Relaxed surfaces of YPt2B (P6222)

Miller indices refer to the conventional cell with roughly a = 5.3 Å, c = 8.0 Å. A slab's termination, or an adsorbate's site, needn't be the most stable one. Unless it was free, the lattice is the bulk crystal's, which may come from another functional.

A (0001) slab (12 B, 24 Pt and 12 Y atoms), relaxed in r2SCAN with the first 18 atoms held:
48
Lattice="5.3223 0 0 0 9.2185 0 0 0 31.2227" pbc="T T F"
B 1.331 2.305 12.958
B 3.992 6.914 12.958
Y 2.661 0 14.284
Pt 0 1.406 14.284
Pt 2.661 3.203 14.284
Y 0 4.609 14.284
Pt 2.661 6.015 14.284
Pt 0 7.813 14.284
B 3.992 2.305 15.611
B 1.331 6.914 15.611
Pt 4.105 0.703 16.938
Y 1.331 2.305 16.938
Pt 3.879 3.906 16.938
Pt 1.444 5.312 16.938
Y 3.992 6.914 16.938
Pt 1.217 8.516 16.938
B 2.661 0 18.265
B 0 4.609 18.265
B 1.331 6.914 8.101
Y 1.331 2.305 8.962
Y 3.992 6.914 8.989
Pt 4.052 0.906 9.065
Pt 3.931 3.703 9.065
Pt 1.566 5.245 9.061
Pt 1.095 8.583 9.061
B 2.674 0.015 10.265
B 5.31 4.594 10.265
Pt 1.231 0.7 11.642
Y 3.992 2.305 11.592
Pt 1.43 3.909 11.642
Pt 3.894 5.328 11.62
Y 1.331 6.914 11.628
Pt 4.09 8.5 11.62
Pt 1.231 0.711 19.591
Y 3.992 2.305 19.598
Pt 1.43 3.898 19.591
Pt 3.892 5.315 19.594
Y 1.331 6.914 19.628
Pt 4.092 8.512 19.594
B 1.331 2.305 20.936
B 3.992 6.914 20.978
Pt 2.506 6.155 22.148
Pt 0.156 7.673 22.148
Pt 0.01 1.265 22.168
Pt 2.651 3.344 22.168
Y 5.264 4.681 22.253
Y 2.719 9.147 22.253
B 3.992 2.305 23.102
